Relaxed structures: P-3m1 Sb2Te(0001) on P63/mmc Sr(0001)

1 cell of Sb2Te(0001) on 1 of Sr(0001), with [1-210] along [11-20]; the film is strained by −0.9% and −0.9% in the plane and +1.7% along its normal. The learned potential PET-MAD placed the film on the substrate, for up to three pairs of terminations. DFT then relaxed up to 6 Å on each side of the interface, with the rest of the substrate held and the rest of the film rigid, and the same atoms of each slab alone.

The interface (6 Sb, 4 Sr and 3 Te atoms), relaxed in r2SCAN+rVV10:
13
Lattice="4.2755 0 0 -2.1377 3.7027 0 0 0 43.2" pbc="T T F"
Sr 0.009 2.471 7.457
Sr 2.146 1.243 10.905
Sr -0.006 2.483 14.387
Sr 2.112 1.249 17.946
Te -0.03 2.485 20.145
Sb 2.106 1.25 22.123
Te 4.244 0.015 24.001
Sb -0.026 2.481 26.104
Te 2.111 1.246 27.816
Sb 4.248 0.013 30.431
Sb -0.027 2.485 31.963
Sb 2.11 1.251 34.297
Sb 4.248 0.015 35.828

The slab of P63/mmc Sr(0001) alone (4 Sr atoms), relaxed in r2SCAN+rVV10:
4
Lattice="4.2755 0 0 -2.1377 3.7027 0 0 0 24" pbc="T T F"
Sr 0.009 2.471 6.796
Sr 2.146 1.243 10.244
Sr -0.004 2.464 13.758
Sr 2.143 1.236 17.204

The strained slab of P-3m1 Sb2Te(0001) alone (6 Sb and 3 Te atoms), relaxed in r2SCAN+rVV10:
9
Lattice="4.2755 0 0 -2.1377 3.7027 0 0 0 28.8" pbc="T T F"
Te -0.048 2.495 6.704
Sb 2.12 1.244 8.393
Te 4.229 0.024 10.376
Sb -0.032 2.483 12.348
Te 2.105 1.248 14.061
Sb 4.242 0.015 16.676
Sb -0.033 2.488 18.208
Sb 2.104 1.254 20.542
Sb 4.242 0.018 22.073

The interface (6 Sb, 4 Sr and 3 Te atoms), relaxed in r2SCAN+rVV10:
13
Lattice="4.2755 0 0 -2.1377 3.7027 0 0 0 43.2" pbc="T T F"
Sr 0.009 2.471 7.586
Sr 2.146 1.243 11.034
Sr -0.017 2.452 14.51
Sr 2.09 1.201 18.053
Sb -0.064 2.441 20.368
Sb 2.108 1.186 21.988
Sb 2.097 3.659 24.243
Sb -0.021 2.412 25.818
Te 2.118 1.178 28.434
Sb 2.118 3.646 30.146
Te -0.021 2.413 32.087
Sb 2.116 1.185 34.069
Te 2.117 3.647 35.765

The strained slab of P-3m1 Sb2Te(0001) alone (6 Sb and 3 Te atoms), relaxed in r2SCAN+rVV10:
9
Lattice="4.2755 0 0 -2.1377 3.7027 0 0 0 28.8" pbc="T T F"
Sb -0.106 2.453 6.678
Sb 2.034 1.218 8.215
Sb 2.082 3.657 10.589
Sb -0.054 2.422 12.122
Te 2.085 1.187 14.739
Sb 2.085 3.656 16.451
Te -0.054 2.423 18.392
Sb 2.083 1.194 20.373
Te 2.084 3.657 22.07
